Relaxed surfaces of MgHf7C4N4 (R3m)

Miller indices refer to the conventional cell with roughly a = 6.4 Å, c = 15.6 Å. A slab's termination, or an adsorbate's site, needn't be the most stable one. Unless it was free, the lattice is the bulk crystal's, which may come from another functional.

A (01-12) slab (12 C, 21 Hf, 3 Mg and 12 N atoms), relaxed in LDA with the first 16 atoms held:
48
Lattice="6.3863 0 0 0 6.3878 0 0 0 26.3217" pbc="T T F"
Hf 3.21 0 12.017
Hf 6.382 0 12.025
N 1.577 1.581 12.025
C 4.808 1.577 12.023
Mg 3.201 3.194 12.016
Hf 6.374 3.194 12.029
N 1.577 4.807 12.025
C 4.808 4.81 12.023
C 0 0 14.253
N 3.196 0 14.279
Hf 1.586 1.595 14.289
Hf 4.803 1.592 14.268
C 0.001 3.194 14.28
N 3.19 3.194 14.305
Hf 1.586 4.793 14.289
Hf 4.803 4.796 14.268
C 1.612 1.631 7.535
C 1.612 4.757 7.535
Mg 0.002 0 7.559
Hf 3.181 0 7.574
N 4.762 1.619 7.565
Hf 0.023 3.194 7.592
Hf 3.194 3.194 7.565
N 4.762 4.769 7.565
C 3.191 0 9.728
N 0.001 3.194 9.705
C 3.192 3.194 9.722
N 6.384 0 9.823
Hf 1.603 1.592 9.766
Hf 4.78 1.593 9.789
Hf 1.603 4.796 9.766
Hf 4.78 4.794 9.789
Mg 0.021 0 16.512
Hf 3.174 0 16.501
Hf 0.026 3.194 16.495
Hf 3.184 3.194 16.507
C 1.617 1.613 16.566
N 4.779 1.608 16.589
C 1.617 4.775 16.566
N 4.779 4.78 16.589
Hf 1.597 1.587 18.698
Hf 4.802 1.585 18.674
Hf 1.597 4.8 18.698
Hf 4.802 4.803 18.674
C 3.209 0 18.796
N 6.379 0 18.821
N 0.002 3.194 18.769
C 3.213 3.194 18.799

A (01-12) slab (12 C, 21 Hf, 3 Mg and 12 N atoms), relaxed in LDA with the first 16 atoms held:
48
Lattice="6.3863 0 0 0 6.3878 0 0 0 26.3245" pbc="T T F"
C 3.196 0 12.043
Hf 1.611 1.602 12.031
N 0.004 3.194 12.042
C 3.194 3.194 12.016
Hf 1.611 4.786 12.031
N 6.385 0 12.068
Hf 4.781 1.599 12.052
Hf 4.781 4.789 12.052
Hf 3.213 0 14.296
Hf 6.385 0 14.305
N 1.58 1.581 14.304
C 4.811 1.577 14.302
Mg 3.204 3.194 14.296
Hf 6.377 3.194 14.308
N 1.58 4.807 14.304
C 4.811 4.81 14.302
C 6.375 0 7.419
C 6.378 3.194 7.533
N 3.201 0 7.561
Hf 1.582 1.585 7.618
Hf 4.809 1.583 7.643
N 3.205 3.194 7.551
Hf 1.582 4.803 7.618
Hf 4.809 4.805 7.643
N 4.78 1.604 9.737
N 4.78 4.784 9.737
Mg 0.019 0 9.793
Hf 3.174 0 9.827
C 1.608 1.612 9.756
Hf 0.028 3.194 9.82
Hf 3.184 3.194 9.819
C 1.608 4.776 9.756
C 0.004 0 16.506
Hf 4.815 1.586 16.533
Hf 4.815 4.802 16.533
N 3.199 0 16.619
Hf 1.577 1.587 16.557
C 0.006 3.194 16.598
N 3.196 3.194 16.613
Hf 1.577 4.801 16.557
Hf 3.188 0 18.734
Hf 3.198 3.194 18.728
Mg 0.016 0 18.764
C 1.645 1.63 18.795
N 4.754 1.625 18.766
Hf 0.022 3.194 18.75
C 1.645 4.758 18.795
N 4.754 4.763 18.766
